Relaxed point defects in S8CH4 (P4/n)

Each is one defect in a periodic cell, named by the atoms that it adds and removes. Nearby atoms may have rearranged, and its site needn't be the most stable one. Unless it was free, the lattice is the bulk crystal's, which may come from another functional.

S in place of one C atom (C5H24S49, charge +1, atomic moments summing to 0.6 μB), loosely relaxed in r2SCAN+rVV10:
78
Lattice="10.663 0 0 0 10.663 0 0 0 12.8881" pbc="T T T"
C 7.998 2.642 0.045
S 2.487 7.953 0.4
H 8.21 3.555 0.606
S 1.515 0.643 0.723
H 7.827 1.821 0.745
S 0.615 3.813 0.746
S 4.761 1.409 0.807
S 3.922 4.589 0.758
H 2.133 6.611 0.796
H 1.521 8.471 1.227
H 3.441 7.963 1.383
S 0.379 2.033 1.712
S 2.105 4.832 1.743
S 3.269 0.392 1.772
S 5.001 3.204 1.78
S 10.129 8.483 2.387
S 8.473 5.634 2.531
S 5.696 7.447 2.545
S 7.391 10.304 2.558
S 9.97 6.711 3.416
S 9.213 9.983 3.441
S 6.711 5.955 3.523
S 5.965 9.222 3.545
H 2.401 7.148 3.644
H 8.95 2.414 3.705
H 7.211 2.8 3.695
H 2.836 8.894 3.652
C 8.076 2.603 4.332
C 2.521 8.042 4.262
H 1.569 8.277 4.742
H 7.878 1.729 4.957
H 8.267 3.466 4.973
H 3.275 7.848 5.027
S 1.472 0.668 5.137
S 4.709 1.457 5.1
S 0.671 3.9 5.106
S 3.908 4.695 5.073
S 4.996 3.256 6.043
S 3.267 0.402 6.102
S 0.418 2.124 6.102
S 2.128 4.979 6.055
S 8.545 5.742 6.765
S 5.652 7.406 6.809
S 10.248 8.601 6.819
S 7.359 10.28 6.804
S 6.754 5.958 7.745
S 9.979 6.799 7.768
S 5.933 9.187 7.788
S 9.15 10.041 7.775
H 9.027 2.567 7.865
H 7.273 2.869 7.877
H 2.769 8.723 7.874
H 2.375 7.008 8.094
C 8.156 2.727 8.503
C 2.624 7.933 8.616
H 8.314 3.613 9.121
H 8.017 1.86 9.151
H 3.541 7.78 9.189
H 1.804 8.2 9.288
H 3.491 10.209 9.287
S 1.004 0.499 9.414
S 5.163 1.486 9.405
S 0.652 3.832 9.448
S 3.977 4.615 9.369
S 3.313 0.549 10.142
S 5.152 3.245 10.378
S 2.197 4.801 10.385
S 0.317 2.049 10.46
S 8.486 5.682 11.108
S 5.644 7.429 11.198
S 10.311 8.509 11.209
S 7.468 10.249 11.164
S 6.73 5.957 12.126
S 9.956 6.692 12.112
S 5.987 9.223 12.141
S 9.219 9.952 12.183
H 8.843 2.401 12.285
H 7.111 2.794 12.316

S in place of one C atom (C5H24S49, charge -1, atomic moments summing to 0.6 μB), loosely relaxed in r2SCAN+rVV10:
78
Lattice="10.663 0 0 0 10.663 0 0 0 12.8881" pbc="T T T"
C 7.901 2.693 0.019
H 8.093 3.597 0.6
S 1.334 0.824 0.727
H 7.712 1.858 0.697
S 0.598 4.062 0.715
S 3.861 4.764 0.733
S 4.583 1.52 0.798
H 3.641 8.343 1.432
S 0.279 2.29 1.694
S 4.89 3.317 1.748
S 2.076 5.104 1.688
S 3.071 0.55 1.766
H 4.101 8.647 1.939
S 10.386 8.528 2.39
S 7.438 10.117 2.485
S 8.765 5.599 2.604
S 5.849 7.184 2.747
S 9.305 9.993 3.328
S 10.21 6.779 3.451
H 8.803 2.367 3.62
H 7.068 2.771 3.618
S 6.135 9.032 3.624
S 7.029 5.82 3.679
H 2.53 7.147 3.785
H 2.798 8.905 3.829
C 7.928 2.537 4.248
C 2.654 8.012 4.438
H 7.717 1.642 4.835
H 8.121 3.369 4.928
S 1.354 0.649 5.122
S 4.586 1.395 5.091
S 0.609 3.897 5.064
S 3.847 4.66 5.078
H 3.521 7.862 5.082
H 1.766 8.132 5.062
S 0.283 2.123 6.043
S 4.918 3.194 6.017
S 3.129 0.397 6.122
S 2.067 4.931 6.062
S 7.331 10.291 6.729
S 5.683 7.389 6.772
S 10.253 8.687 6.841
S 8.618 5.769 6.853
S 5.891 9.216 7.698
H 8.662 2.536 7.773
S 6.785 5.984 7.768
S 10.026 6.892 7.822
H 2.468 7.151 7.786
S 9.143 10.148 7.754
H 6.93 2.956 7.879
H 2.889 8.874 8.009
C 7.826 2.714 8.452
C 2.687 7.931 8.518
H 7.64 1.821 9.051
H 8.069 3.544 9.117
H 3.561 7.636 9.103
H 1.838 8.054 9.192
S 0.934 0.501 9.294
S 0.482 3.825 9.287
S 3.823 4.569 9.315
S 4.748 1.332 9.522
S 0.091 2.039 10.249
S 2 4.848 10.241
S 4.975 3.217 10.353
S 3.287 0.345 10.45
S 8.46 5.643 11.031
S 5.655 7.438 11.048
S 10.08 8.578 10.956
S 7.281 10.349 11.212
H 2.698 8.847 11.499
S 9.908 6.759 11.929
S 6.674 5.938 12.001
S 5.878 9.177 12.127
S 9.117 9.986 12.073
H 8.768 2.469 12.283
H 7.03 2.848 12.268
H 3.453 7.251 12.336
S 2.251 7.871 12.33

S in place of one H atom (C6H23S49, charge +1), loosely relaxed in r2SCAN+rVV10:
78
Lattice="10.663 0 0 0 10.663 0 0 0 12.8881" pbc="T T T"
H 3.412 7.308 0.016
H 2.383 8.743 0.222
S 4.595 9.408 0.198
H 7.918 1.519 0.61
H 8.003 3.285 0.624
S 0.559 4.09 0.748
S 1.304 0.876 0.826
S 3.815 4.867 0.881
S 4.558 1.688 0.981
S 0.202 2.332 1.734
S 1.978 5.186 1.742
S 3.029 0.649 1.904
S 4.831 3.449 1.947
S 10.189 8.521 2.348
S 8.484 5.671 2.537
S 7.294 10.221 2.524
S 5.608 7.346 2.765
S 9.184 10.018 3.315
S 9.983 6.77 3.399
H 7.149 2.814 3.634
S 6.779 5.918 3.643
H 2.832 8.884 3.621
H 8.881 2.404 3.743
H 2.376 7.16 3.731
S 5.959 9.163 3.661
C 7.979 2.622 4.318
C 2.538 8.077 4.299
H 1.617 8.354 4.815
H 8.151 3.503 4.941
H 7.738 1.772 4.959
H 3.329 7.914 5.034
S 1.364 0.716 5.145
S 4.631 1.459 5.106
S 0.635 3.967 5.163
S 3.88 4.723 5.158
S 3.168 0.403 6.074
S 0.342 2.183 6.134
S 4.939 3.238 6.087
S 2.102 5.013 6.134
S 5.709 7.349 6.842
S 10.282 8.565 6.841
S 7.397 10.243 6.831
S 8.609 5.657 6.854
S 6.808 5.916 7.806
S 10.045 6.767 7.799
S 5.949 9.159 7.784
S 9.179 9.991 7.809
H 8.875 2.279 8.043
H 7.141 2.678 7.952
H 2.475 7.193 7.991
H 2.849 8.936 7.956
C 7.985 2.524 8.626
C 2.694 8.07 8.602
H 8.167 3.433 9.201
H 3.601 7.886 9.184
H 7.76 1.702 9.312
H 1.856 8.263 9.276
S 4.581 1.394 9.389
S 0.713 4.021 9.415
S 3.962 4.677 9.376
S 1.311 0.734 9.486
S 4.974 3.171 10.326
S 3.106 0.437 10.436
S 0.352 2.274 10.429
S 2.205 5.036 10.38
S 8.733 5.481 11.001
S 10.235 8.455 11.038
S 5.768 6.909 11.148
S 7.28 9.965 11.259
H 3.086 8.381 11.499
S 6.91 5.463 11.966
S 9.141 9.895 12.035
H 8.63 2.379 12.104
S 10.01 6.689 12.055
H 6.876 2.453 12.396
S 6.358 8.465 12.444
C 3.247 8.327 12.573
C 7.856 2.41 12.874
